Relaxed surfaces of NaBi3Se5 (C2/m)

Miller indices refer to the conventional cell with roughly a = 14.2 Å, b = 4.2 Å, c = 17.7 Å, beta = 95.8°. A slab's termination, or an adsorbate's site, needn't be the most stable one. Unless it was free, the lattice is the bulk crystal's, which may come from another functional.

A (001) slab (12 Bi, 4 Na and 20 Se atoms), relaxed in r2SCAN+rVV10:
36
Lattice="7.304 0 0 2.3735 7.982 0 0 0 32.2058" pbc="T T F"
Na 1.198 1.79 7.708
Se 6.108 0.4 8.344
Se 7.326 4.317 8.335
Bi 5.238 2.825 9.452
Bi 6.355 6.759 9.464
Se 3.742 5.462 9.994
Se 2.597 1.37 10.128
Bi 1.475 3.935 11.077
Bi 2.649 7.878 11.057
Se 6.328 2.518 11.91
Se 7.461 6.441 11.903
Se 2.451 3.621 13.633
Se 3.636 7.6 13.625
Bi 3.688 1.073 14.249
Bi 4.876 5.064 14.237
Se 5.938 2.575 15.52
Se 7.133 6.57 15.517
Na 0 0 16.103
Na 1.187 3.991 16.103
Se 2.544 1.412 16.689
Se 3.739 5.407 16.686
Bi 4.801 2.918 17.969
Bi 5.989 6.909 17.957
Se 6.042 0.382 18.581
Se 7.226 4.361 18.572
Se 2.217 1.541 20.303
Se 3.35 5.464 20.296
Bi 7.029 0.104 21.149
Bi 8.203 4.047 21.129
Se 7.08 6.612 22.078
Se 5.935 2.52 22.212
Bi 3.323 1.223 22.742
Bi 4.439 5.157 22.753
Se 2.351 3.665 23.87
Se 3.569 7.581 23.862
Na 8.479 6.192 24.497

A (001) slab with H added as an adsorbate (12 Bi, 1 H, 4 Na and 20 Se atoms), relaxed in r2SCAN+rVV10 with the first 19 atoms held:
37
Lattice="7.304 0 0 2.3735 7.982 0 0 0 32.2058" pbc="T T F"
Na 1.198 1.79 6.458
Se 6.108 0.4 7.094
Se 7.326 4.317 7.085
Bi 5.238 2.825 8.202
Bi 6.355 6.759 8.214
Se 3.742 5.462 8.744
Se 2.597 1.37 8.878
Bi 1.475 3.935 9.827
Bi 2.649 7.878 9.807
Se 6.328 2.518 10.66
Se 7.461 6.441 10.653
Se 2.451 3.621 12.383
Se 3.636 7.6 12.375
Bi 3.688 1.073 12.999
Bi 4.876 5.064 12.987
Se 5.938 2.575 14.27
Se 7.133 6.57 14.267
Na 0 0 14.853
Na 1.187 3.991 14.853
Se 2.557 1.404 15.471
Se 3.751 5.407 15.471
Bi 4.754 2.929 16.67
Bi 6.017 6.894 16.72
Se 6.068 0.377 17.35
Se 7.248 4.347 17.355
Se 2.238 1.512 19.157
Se 3.457 5.496 19.185
Bi 7.066 0.005 19.849
Bi 8.326 4.102 19.858
Se 5.833 2.613 20.722
Se 7.076 6.596 20.877
Bi 3.215 1.169 21.646
Bi 4.41 5.249 21.736
H 6.457 2.419 22.043
Se 2.333 3.644 22.721
Se 3.489 7.673 22.748
Na 8.429 6.15 23.281

A (001) slab with H added as an adsorbate (12 Bi, 1 H, 4 Na and 20 Se atoms), relaxed in r2SCAN+rVV10 with the first 19 atoms held:
37
Lattice="7.304 0 0 2.3735 7.982 0 0 0 32.2058" pbc="T T F"
Na 1.198 1.79 6.458
Se 6.108 0.4 7.094
Se 7.326 4.317 7.085
Bi 5.238 2.825 8.202
Bi 6.355 6.759 8.214
Se 3.742 5.462 8.744
Se 2.597 1.37 8.878
Bi 1.475 3.935 9.827
Bi 2.649 7.878 9.807
Se 6.328 2.518 10.66
Se 7.461 6.441 10.653
Se 2.451 3.621 12.383
Se 3.636 7.6 12.375
Bi 3.688 1.073 12.999
Bi 4.876 5.064 12.987
Se 5.938 2.575 14.27
Se 7.133 6.57 14.267
Na 0 0 14.853
Na 1.187 3.991 14.853
Se 2.553 1.4 15.47
Se 3.749 5.408 15.471
Bi 4.731 2.931 16.651
Bi 6.034 6.883 16.733
Se 6.069 0.389 17.357
Se 7.244 4.337 17.367
Se 2.285 1.529 19.15
Se 3.507 5.508 19.172
H 5.376 2.814 19.687
Bi 7.101 0.02 19.852
Bi 8.368 4.119 19.867
Se 7.118 6.608 20.868
Se 6.016 2.585 20.994
Bi 3.25 1.187 21.642
Bi 4.449 5.266 21.723
Se 2.366 3.665 22.698
Se 3.52 7.686 22.724
Na 8.458 6.167 23.281

A (001) slab with H added as an adsorbate (12 Bi, 1 H, 4 Na and 20 Se atoms, net moment 0.4 μB), relaxed in r2SCAN+rVV10 with the first 19 atoms held:
37
Lattice="7.304 0 0 2.3735 7.982 0 0 0 32.2058" pbc="T T F"
Na 1.198 1.79 6.458
Se 6.108 0.4 7.094
Se 7.326 4.317 7.085
Bi 5.238 2.825 8.202
Bi 6.355 6.759 8.214
Se 3.742 5.462 8.744
Se 2.597 1.37 8.878
Bi 1.475 3.935 9.827
Bi 2.649 7.878 9.807
Se 6.328 2.518 10.66
Se 7.461 6.441 10.653
Se 2.451 3.621 12.383
Se 3.636 7.6 12.375
Bi 3.688 1.073 12.999
Bi 4.876 5.064 12.987
Se 5.938 2.575 14.27
Se 7.133 6.57 14.267
Na 0 0 14.853
Na 1.187 3.991 14.853
Se 2.533 1.415 15.424
Se 3.729 5.407 15.422
Bi 4.774 2.933 16.699
Bi 6.024 6.896 16.732
Se 6.017 0.397 17.339
Se 7.201 4.36 17.355
Se 2.158 1.546 18.888
Se 3.416 5.399 18.957
Bi 7.214 0.102 19.851
Bi 8.393 3.895 19.876
Se 7.158 6.584 20.764
Se 6.211 2.407 21.237
Bi 4.603 5.064 21.379
Bi 3.625 1.049 21.8
Se 3.705 7.443 22.525
Se 2.504 3.666 22.572
Na 8.493 6.291 23.257
H 4.337 0.652 23.484

A (001) slab (6 Bi, 2 Na and 10 Se atoms), relaxed in r2SCAN+rVV10 with the first 7 atoms held:
18
Lattice="4.1637 0 0 -2.0818 7.001 0 0 0 30.4362" pbc="T T F"
Se 2.082 5.679 12.335
Se 2.082 1.656 14.105
Bi 2.082 6.79 14.849
Se 0 4.878 15.875
Bi 2.082 2.945 16.648
Se 0 1.161 17.657
Na 0 6.174 18.565
Se 0 1.265 7.167
Bi 2.082 2.874 8.036
Se 0 4.905 9.295
Na 2.082 6.908 9.681
Se 2.082 1.886 10.588
Bi 0 3.707 11.637
Se 2.082 4.253 19.644
Bi 0 2.171 20.428
Se 2.082 0.424 21.275
Bi 2.082 5.228 22.177
Se 0 3.576 23.039

A (31-1) slab (24 Bi, 8 Na and 40 Se atoms), relaxed in r2SCAN+rVV10 with the first 32 atoms held:
72
Lattice="9.3819 0 0 -4.0055 17.5012 0 0 0 26.3929" pbc="T T F"
Bi 0.035 2.495 10.84
Bi 3.681 5.64 10.943
Se 0.868 6.691 11.104
Bi 7.422 7.49 11.281
Se 6.751 1.269 11.396
Se 4.705 8.534 11.528
Na 3.838 0.712 11.653
Na 1.836 9.463 11.653
Se -1.033 10.392 11.778
Se 0.925 0.156 11.91
Bi 5.631 11.436 12.026
Se 2.803 12.235 12.202
Bi -0.01 13.286 12.363
Bi 3.637 16.432 12.466
Se -2.789 14.061 12.587
Se 0.82 15.868 12.81
Se 0.08 3.414 13.583
Se 3.688 5.221 13.806
Bi 6.645 2.851 13.927
Bi 0.909 5.997 14.03
Se 7.478 7.047 14.191
Bi 4.65 7.847 14.367
Se 3.98 1.625 14.483
Se 1.933 8.891 14.615
Na 1.067 1.069 14.74
Na -0.936 9.819 14.74
Se 5.577 10.748 14.865
Se 7.536 0.512 14.996
Bi 2.86 11.792 15.112
Se 0.031 12.591 15.289
Bi -2.781 13.642 15.45
Bi 0.865 16.788 15.553
Se 5.704 2.636 7.353
Bi 3.02 2.263 7.977
Se -0.154 4.385 7.989
Bi 6.589 5.062 8.069
Se 3.562 6.206 8.118
Se 0.159 0.932 8.329
Bi 0.905 6.917 8.374
Na 6.639 0.276 8.59
Se 7.437 8.151 8.616
Na 4.569 9.012 8.605
Se -0.287 17.302 8.728
Se 1.712 10.027 8.762
Bi -0.819 10.954 9.093
Se 5.508 11.791 9.189
Bi 2.922 12.755 9.497
Bi -2.842 16.269 9.528
Se -0.011 13.642 9.657
Se 3.68 15.426 9.788
Se 2.87 3.036 10.596
Se 6.446 4.821 10.818
Se 3.835 14.462 15.575
Se -1.97 16.247 15.797
Se 6.601 3.856 16.605
Se 0.91 5.64 16.735
Bi 3.741 3.014 16.865
Bi 7.359 6.528 16.896
Se 4.773 7.491 17.203
Bi 1.718 8.329 17.3
Se -0.812 9.256 17.631
Se 1.187 1.98 17.665
Na 7.648 1.505 17.803
Na 5.713 10.271 17.788
Se 2.844 11.131 17.777
Bi -0.006 12.365 18.019
Se 4.746 0.849 18.064
Se -2.662 13.076 18.275
Bi 3.693 14.22 18.324
Se 1.054 14.897 18.404
Bi -2.12 17.02 18.416
Se 4.578 16.647 19.04
